Relaxed structures from a DFT study of the ligand transfer F* + HBr → Br* + HF, which hands Br to a top Zn atom (originally bonded to 4 F and 1 O) on fluorinated wurtzite ZnO(10-10), with 11.9 F per nm²

They can include metastable forms and reference structures, such as a clean host or a free molecule. Learned potentials proposed many of the starting structures, and made any amorphous part.

A slab (BrF32HO48Zn64), relaxed in r2SCAN+rVV10 with the first 72 atoms held:
146
Lattice="12.232 0 0 -5.4269 10.9622 0 0 0 27.5" pbc="T T F"
F 7.604 2.604 6
F 3.189 5.344 6
F -1.225 8.085 6
F 6.592 10.825 6
F 5.708 0.108 6.566
F 1.293 2.848 6.566
F 9.11 5.589 6.566
F 4.696 8.329 6.566
Zn 0.763 1.065 7.164
Zn 8.58 3.806 7.164
Zn 4.166 6.546 7.164
Zn -0.249 9.287 7.164
Zn 6.806 1.475 7.353
Zn 2.391 4.216 7.353
Zn -2.023 6.957 7.353
Zn 5.794 9.697 7.353
O 2.419 0.333 7.753
O 10.237 3.073 7.753
O 5.822 5.814 7.753
O 1.407 8.554 7.753
F 8.484 0.379 7.923
F 4.069 3.119 7.923
F -0.345 5.86 7.923
F 7.472 8.6 7.923
O 11.643 0.29 8.563
Zn 10.093 1.431 8.645
O 7.228 3.031 8.563
Zn 5.678 4.171 8.645
O 2.813 5.771 8.563
Zn 1.264 6.912 8.645
O -1.601 8.512 8.563
Zn -3.151 9.652 8.645
Zn 3.641 1.34 8.679
Zn -0.774 4.081 8.679
Zn 7.043 6.822 8.679
Zn 2.629 9.562 8.679
F 5.519 0.695 8.988
F 1.105 3.436 8.988
F 8.922 6.176 8.988
F 4.507 8.917 8.988
Zn 12.2 0.006 10.413
Zn 7.785 2.747 10.413
Zn 3.371 5.487 10.413
Zn -1.044 8.228 10.413
O 9.46 1.704 10.505
O 5.045 4.444 10.505
O 0.63 7.185 10.505
O -3.784 9.925 10.505
O 3.331 1.725 10.573
O -1.083 4.466 10.573
O 6.734 7.206 10.573
O 2.319 9.947 10.573
Zn 6.114 0.017 10.766
Zn 1.699 2.757 10.766
Zn -2.716 5.498 10.766
Zn 5.102 8.238 10.766
Zn 9.171 0.023 11.44
Zn 10.832 2.724 11.447
Zn 4.756 2.763 11.44
Zn 0.342 5.504 11.44
Zn 6.417 5.465 11.447
Zn -4.073 8.244 11.44
Zn 2.002 8.205 11.447
Zn -2.412 10.946 11.447
O 0.27 1.677 11.48
O 6.446 1.766 11.519
O 8.087 4.417 11.48
O 2.031 4.507 11.519
O -2.384 7.247 11.519
O 3.673 7.158 11.48
O -0.742 9.898 11.48
O 5.433 9.988 11.519
O 2.48 0.297 13.342
O 8.661 0.391 13.306
Zn 0.8 1.337 13.347
O 10.307 3.035 13.346
O 4.247 3.13 13.309
Zn 8.615 4.053 13.341
O 5.884 5.772 13.342
O -0.158 5.87 13.32
Zn 4.194 6.799 13.346
O 7.663 8.609 13.31
Zn -0.201 9.551 13.341
Zn 6.984 1.411 13.375
Zn 2.566 4.151 13.379
Zn -1.838 6.891 13.377
O 1.473 8.503 13.351
Zn 5.986 9.625 13.365
Zn 7.335 6.845 14.03
Zn 2.903 9.599 14.04
Zn 3.916 1.377 14.052
Zn -0.507 4.128 14.08
O 5.554 0.341 14.212
O 1.131 3.083 14.22
O 8.962 5.801 14.19
O 4.541 8.564 14.185
O 11.667 0.337 14.314
O 7.266 3.069 14.344
O 2.844 5.815 14.343
O -1.551 8.563 14.322
Zn 9.991 1.371 14.418
Zn 5.586 4.104 14.424
Zn -3.23 9.586 14.418
Zn 1.164 6.844 14.458
F 3.32 2.022 15.84
F 6.73 7.54 15.798
F 2.321 10.266 15.829
F -1.097 4.787 15.873
Zn 1.437 2.716 16.118
Zn 9.253 5.429 16.098
Zn 4.847 8.181 16.069
Zn 0.437 10.918 16.105
Zn 0.061 0.062 16.153
Zn 7.906 2.793 16.201
Zn 3.478 5.52 16.2
Zn -0.923 8.276 16.184
O 9.455 1.647 16.278
O 5.028 4.377 16.273
O 0.614 7.132 16.323
O -3.807 9.9 16.266
F -2.651 7.294 16.641
F 6.295 1.724 16.891
F 1.863 4.481 16.872
F 5.278 9.947 16.866
O 3.675 7.179 17.046
O 0.271 1.671 17.077
O 8.039 4.451 17.063
O -0.789 9.933 17.053
Zn 7.978 8.314 17.401
Zn 9.033 0.076 17.464
Zn 4.62 2.822 17.476
Zn 0.19 5.601 17.582
Zn -2.454 10.683 17.591
Zn 10.837 2.376 17.668
Zn 6.381 5.173 17.661
Zn 2.026 7.896 17.662
F 6.888 6.974 18.236
F 3.52 1.46 18.273
F -0.782 4.102 18.3
F 2.504 9.685 18.261
F 9.882 1.155 18.827
F 5.439 3.944 18.825
F 1.286 6.57 18.846
F -3.299 9.343 18.792
H -2.344 7.97 19.422
Br -1.876 6.612 19.601

A slab (BrF32HO48Zn64), relaxed in r2SCAN+rVV10 with the first 72 atoms held:
146
Lattice="12.232 0 0 -5.4269 10.9622 0 0 0 27.5" pbc="T T F"
F 7.604 2.604 6
F 3.189 5.344 6
F -1.225 8.085 6
F 6.592 10.825 6
F 5.708 0.108 6.566
F 1.293 2.848 6.566
F 9.11 5.589 6.566
F 4.696 8.329 6.566
Zn 0.763 1.065 7.164
Zn 8.58 3.806 7.164
Zn 4.166 6.546 7.164
Zn -0.249 9.287 7.164
Zn 6.806 1.475 7.353
Zn 2.391 4.216 7.353
Zn -2.023 6.957 7.353
Zn 5.794 9.697 7.353
O 2.419 0.333 7.753
O 10.237 3.073 7.753
O 5.822 5.814 7.753
O 1.407 8.554 7.753
F 8.484 0.379 7.923
F 4.069 3.119 7.923
F -0.345 5.86 7.923
F 7.472 8.6 7.923
O 11.643 0.29 8.563
Zn 10.093 1.431 8.645
O 7.228 3.031 8.563
Zn 5.678 4.171 8.645
O 2.813 5.771 8.563
Zn 1.264 6.912 8.645
O -1.601 8.512 8.563
Zn -3.151 9.652 8.645
Zn 3.641 1.34 8.679
Zn -0.774 4.081 8.679
Zn 7.043 6.822 8.679
Zn 2.629 9.562 8.679
F 5.519 0.695 8.988
F 1.105 3.436 8.988
F 8.922 6.176 8.988
F 4.507 8.917 8.988
Zn 12.2 0.006 10.413
Zn 7.785 2.747 10.413
Zn 3.371 5.487 10.413
Zn -1.044 8.228 10.413
O 9.46 1.704 10.505
O 5.045 4.444 10.505
O 0.63 7.185 10.505
O -3.784 9.925 10.505
O 3.331 1.725 10.573
O -1.083 4.466 10.573
O 6.734 7.206 10.573
O 2.319 9.947 10.573
Zn 6.114 0.017 10.766
Zn 1.699 2.757 10.766
Zn -2.716 5.498 10.766
Zn 5.102 8.238 10.766
Zn 9.171 0.023 11.44
Zn 10.832 2.724 11.447
Zn 4.756 2.763 11.44
Zn 0.342 5.504 11.44
Zn 6.417 5.465 11.447
Zn -4.073 8.244 11.44
Zn 2.002 8.205 11.447
Zn -2.412 10.946 11.447
O 0.27 1.677 11.48
O 6.446 1.766 11.519
O 8.087 4.417 11.48
O 2.031 4.507 11.519
O -2.384 7.247 11.519
O 3.673 7.158 11.48
O -0.742 9.898 11.48
O 5.433 9.988 11.519
O 2.48 0.294 13.341
O 8.662 0.387 13.307
Zn 0.797 1.326 13.346
O 10.305 3.033 13.346
O 4.247 3.131 13.308
Zn 8.614 4.051 13.339
O 5.884 5.776 13.342
O -0.162 5.869 13.317
Zn 4.197 6.807 13.349
O 1.475 8.511 13.348
O 7.661 8.611 13.307
Zn -0.203 9.553 13.343
Zn 6.986 1.408 13.377
Zn 2.567 4.152 13.377
Zn -1.84 6.895 13.377
Zn 5.982 9.627 13.371
Zn 3.914 1.377 14.046
Zn 7.328 6.855 14.04
Zn -0.505 4.123 14.069
Zn 2.907 9.597 14.054
O 5.552 0.343 14.214
O 1.132 3.08 14.21
O 8.958 5.804 14.186
O 4.544 8.562 14.204
O 11.673 0.333 14.33
O 7.262 3.072 14.342
O 2.844 5.816 14.339
O -1.551 8.564 14.325
Zn 9.996 1.365 14.417
Zn 5.584 4.108 14.418
Zn 1.166 6.85 14.441
Zn -3.235 9.584 14.427
F 3.325 2.039 15.831
F 6.737 7.535 15.812
F 2.305 10.274 15.832
F -1.096 4.778 15.87
Zn 1.442 2.693 16.101
Zn 9.235 5.432 16.083
Zn 4.866 8.181 16.096
Zn 0.418 10.925 16.109
Zn 0.075 0.052 16.179
Zn 7.892 2.797 16.197
Zn 3.486 5.529 16.191
Zn -0.933 8.285 16.193
O 9.438 1.647 16.267
O 5.035 4.388 16.27
O 0.606 7.134 16.3
O -3.803 9.887 16.268
F -2.642 7.279 16.66
F 6.285 1.732 16.893
F 1.866 4.468 16.861
F 5.265 9.96 16.878
O 3.654 7.186 17.044
O 0.237 1.697 17.063
O 8.055 4.445 17.084
O -0.794 9.936 17.068
Zn 9.015 0.079 17.465
Zn 4.616 2.836 17.477
Zn 0.207 5.565 17.499
Zn 8.015 8.315 17.481
Zn 10.801 2.393 17.642
Zn -2.457 10.672 17.639
Zn 6.387 5.177 17.66
Zn 2.001 7.89 17.664
F 6.866 6.974 18.242
F 3.51 1.48 18.264
F -0.863 4.152 18.306
F 2.495 9.677 18.262
F 9.825 1.203 18.821
F 5.43 3.962 18.826
F 1.198 6.564 18.822
F -3.42 9.468 18.823
H -1.831 5.387 19.595
Br -2.066 6.79 19.725

A slab (BrF32HO48Zn64), relaxed in r2SCAN+rVV10 with the first 72 atoms held:
146
Lattice="12.232 0 0 -5.4269 10.9622 0 0 0 27.5" pbc="T T F"
F 7.604 2.604 6
F 3.189 5.344 6
F -1.225 8.085 6
F 6.592 10.825 6
F 5.708 0.108 6.566
F 1.293 2.848 6.566
F 9.11 5.589 6.566
F 4.696 8.329 6.566
Zn 0.763 1.065 7.164
Zn 8.58 3.806 7.164
Zn 4.166 6.546 7.164
Zn -0.249 9.287 7.164
Zn 6.806 1.475 7.353
Zn 2.391 4.216 7.353
Zn -2.023 6.957 7.353
Zn 5.794 9.697 7.353
O 2.419 0.333 7.753
O 10.237 3.073 7.753
O 5.822 5.814 7.753
O 1.407 8.554 7.753
F 8.484 0.379 7.923
F 4.069 3.119 7.923
F -0.345 5.86 7.923
F 7.472 8.6 7.923
O 11.643 0.29 8.563
Zn 10.093 1.431 8.645
O 7.228 3.031 8.563
Zn 5.678 4.171 8.645
O 2.813 5.771 8.563
Zn 1.264 6.912 8.645
O -1.601 8.512 8.563
Zn -3.151 9.652 8.645
Zn 3.641 1.34 8.679
Zn -0.774 4.081 8.679
Zn 7.043 6.822 8.679
Zn 2.629 9.562 8.679
F 5.519 0.695 8.988
F 1.105 3.436 8.988
F 8.922 6.176 8.988
F 4.507 8.917 8.988
Zn 12.2 0.006 10.413
Zn 7.785 2.747 10.413
Zn 3.371 5.487 10.413
Zn -1.044 8.228 10.413
O 9.46 1.704 10.505
O 5.045 4.444 10.505
O 0.63 7.185 10.505
O -3.784 9.925 10.505
O 3.331 1.725 10.573
O -1.083 4.466 10.573
O 6.734 7.206 10.573
O 2.319 9.947 10.573
Zn 6.114 0.017 10.766
Zn 1.699 2.757 10.766
Zn -2.716 5.498 10.766
Zn 5.102 8.238 10.766
Zn 9.171 0.023 11.44
Zn 10.832 2.724 11.447
Zn 4.756 2.763 11.44
Zn 0.342 5.504 11.44
Zn 6.417 5.465 11.447
Zn -4.073 8.244 11.44
Zn 2.002 8.205 11.447
Zn -2.412 10.946 11.447
O 0.27 1.677 11.48
O 6.446 1.766 11.519
O 8.087 4.417 11.48
O 2.031 4.507 11.519
O -2.384 7.247 11.519
O 3.673 7.158 11.48
O -0.742 9.898 11.48
O 5.433 9.988 11.519
O 2.488 0.296 13.345
O 8.663 0.393 13.308
Zn 0.797 1.315 13.341
O 10.297 3.035 13.343
O 4.258 3.13 13.316
Zn 8.606 4.06 13.346
O 5.886 5.762 13.35
O -0.158 5.864 13.311
Zn 4.21 6.807 13.345
O 1.472 8.52 13.337
O 7.646 8.611 13.305
Zn -0.21 9.556 13.347
Zn 6.981 1.414 13.38
Zn 2.578 4.149 13.377
Zn -1.83 6.89 13.365
Zn 5.968 9.631 13.377
Zn -0.494 4.112 14.049
Zn 7.312 6.86 14.043
Zn 3.913 1.383 14.07
Zn 2.902 9.604 14.054
O 5.55 0.341 14.219
O 1.137 3.068 14.189
O 8.955 5.826 14.184
O 4.537 8.561 14.214
O 11.68 0.329 14.342
O 7.256 3.078 14.347
O 2.872 5.811 14.338
O -1.573 8.559 14.316
Zn 10.002 1.366 14.42
Zn 1.196 6.843 14.404
Zn -3.249 9.589 14.412
Zn 5.571 4.107 14.46
F 3.329 2.071 15.85
F -1.101 4.758 15.844
F 6.711 7.507 15.834
F 2.316 10.277 15.834
Zn 1.438 2.683 16.083
Zn 9.254 5.451 16.063
Zn 4.826 8.177 16.11
Zn 0.426 10.935 16.12
Zn 0.088 0.041 16.194
Zn 7.902 2.781 16.198
Zn 3.476 5.535 16.219
O 0.614 7.151 16.232
Zn -0.937 8.279 16.158
O 9.461 1.648 16.273
O 5.03 4.399 16.329
O -3.796 9.852 16.266
F 1.777 4.522 16.715
F 6.282 1.742 16.872
F -2.541 7.209 16.869
F 5.278 9.945 16.888
O 0.256 1.688 17.074
O 8.107 4.434 17.059
O 3.601 7.203 17.068
O -0.759 9.901 17.067
Zn 0.168 5.606 17.413
Zn 9.039 0.092 17.478
Zn 8.012 8.294 17.462
Zn 10.824 2.425 17.644
Zn 4.609 2.849 17.568
Zn 6.448 5.155 17.643
Zn 1.941 7.934 17.651
Zn -2.426 10.601 17.659
F 3.591 1.378 18.267
F -0.761 4.164 18.293
F 6.925 6.935 18.267
F 2.502 9.704 18.266
F 9.873 1.212 18.822
F 5.706 3.835 18.846
F 0.905 6.757 18.796
F -3.411 9.407 18.823
H 1.555 3.996 19.539
Br 2.956 4.24 19.654

A slab (BrF31O48Zn64), relaxed in r2SCAN+rVV10 with the first 72 atoms held:
144
Lattice="12.232 0 0 -5.4269 10.9622 0 0 0 27.5" pbc="T T F"
F 7.604 2.604 6
F 3.189 5.344 6
F -1.225 8.085 6
F 6.592 10.825 6
F 5.708 0.108 6.566
F 1.293 2.848 6.566
F 9.11 5.589 6.566
F 4.696 8.329 6.566
Zn 0.763 1.065 7.164
Zn 8.58 3.806 7.164
Zn 4.166 6.546 7.164
Zn -0.249 9.287 7.164
Zn 6.806 1.475 7.353
Zn 2.391 4.216 7.353
Zn -2.023 6.957 7.353
Zn 5.794 9.697 7.353
O 2.419 0.333 7.753
O 10.237 3.073 7.753
O 5.822 5.814 7.753
O 1.407 8.554 7.753
F 8.484 0.379 7.923
F 4.069 3.119 7.923
F -0.345 5.86 7.923
F 7.472 8.6 7.923
O 11.643 0.29 8.563
Zn 10.093 1.431 8.645
O 7.228 3.031 8.563
Zn 5.678 4.171 8.645
O 2.813 5.771 8.563
Zn 1.264 6.912 8.645
O -1.601 8.512 8.563
Zn -3.151 9.652 8.645
Zn 3.641 1.34 8.679
Zn -0.774 4.081 8.679
Zn 7.043 6.822 8.679
Zn 2.629 9.562 8.679
F 5.519 0.695 8.988
F 1.105 3.436 8.988
F 8.922 6.176 8.988
F 4.507 8.917 8.988
Zn 12.2 0.006 10.413
Zn 7.785 2.747 10.413
Zn 3.371 5.487 10.413
Zn -1.044 8.228 10.413
O 9.46 1.704 10.505
O 5.045 4.444 10.505
O 0.63 7.185 10.505
O -3.784 9.925 10.505
O 3.331 1.725 10.573
O -1.083 4.466 10.573
O 6.734 7.206 10.573
O 2.319 9.947 10.573
Zn 6.114 0.017 10.766
Zn 1.699 2.757 10.766
Zn -2.716 5.498 10.766
Zn 5.102 8.238 10.766
Zn 9.171 0.023 11.44
Zn 10.832 2.724 11.447
Zn 4.756 2.763 11.44
Zn 0.342 5.504 11.44
Zn 6.417 5.465 11.447
Zn -4.073 8.244 11.44
Zn 2.002 8.205 11.447
Zn -2.412 10.946 11.447
O 0.27 1.677 11.48
O 6.446 1.766 11.519
O 8.087 4.417 11.48
O 2.031 4.507 11.519
O -2.384 7.247 11.519
O 3.673 7.158 11.48
O -0.742 9.898 11.48
O 5.433 9.988 11.519
O 2.483 0.292 13.343
O 8.663 0.39 13.307
Zn 0.799 1.325 13.346
O 10.297 3.038 13.344
O 4.25 3.131 13.307
Zn 8.611 4.069 13.348
O 5.883 5.776 13.341
O -0.162 5.874 13.307
Zn 4.198 6.806 13.347
O 1.469 8.514 13.34
O 7.657 8.61 13.309
Zn -0.216 9.547 13.349
Zn 6.985 1.411 13.375
Zn 2.572 4.151 13.375
Zn -1.842 6.892 13.378
Zn 5.977 9.627 13.374
Zn 3.915 1.379 14.048
Zn -0.499 4.122 14.044
Zn 2.903 9.598 14.045
Zn 7.317 6.859 14.051
O 5.55 0.341 14.21
O 1.134 3.081 14.208
O 8.954 5.822 14.212
O 4.54 8.561 14.207
O 11.676 0.333 14.331
O 7.257 3.077 14.335
O 2.844 5.816 14.335
O -1.555 8.548 14.35
Zn 10 1.366 14.416
Zn 5.579 4.112 14.426
Zn 1.167 6.854 14.428
Zn -3.234 9.581 14.421
F 3.323 2.064 15.825
F -1.085 4.83 15.82
F 6.715 7.522 15.831
F 2.296 10.249 15.825
Zn 1.437 2.705 16.102
Zn 9.25 5.447 16.11
Zn 4.837 8.184 16.103
Zn 0.423 10.928 16.106
Zn 0.088 0.046 16.18
Zn 7.895 2.801 16.189
Zn 3.46 5.548 16.195
Zn -0.921 8.275 16.215
O 9.437 1.65 16.264
O 5.011 4.407 16.27
O 0.631 7.13 16.288
O -3.799 9.863 16.264
F 6.274 1.745 16.876
F 1.835 4.487 16.879
F -2.549 7.218 16.888
F 5.275 9.955 16.872
O 0.241 1.694 17.057
O 8.028 4.456 17.053
O 3.611 7.206 17.059
O -0.793 9.941 17.062
Zn 9.034 0.099 17.459
Zn 4.604 2.839 17.466
Zn 0.148 5.563 17.464
Zn 8.01 8.314 17.474
Zn 10.807 2.393 17.653
Zn 6.373 5.178 17.656
Zn 1.978 7.946 17.686
Zn -2.453 10.658 17.659
F -0.973 4.175 18.228
F 3.5 1.48 18.254
F 6.907 6.955 18.263
F 2.509 9.74 18.267
F 9.877 1.176 18.827
F 5.411 3.962 18.821
F -3.433 9.459 18.822
Br 0.756 6.835 19.435
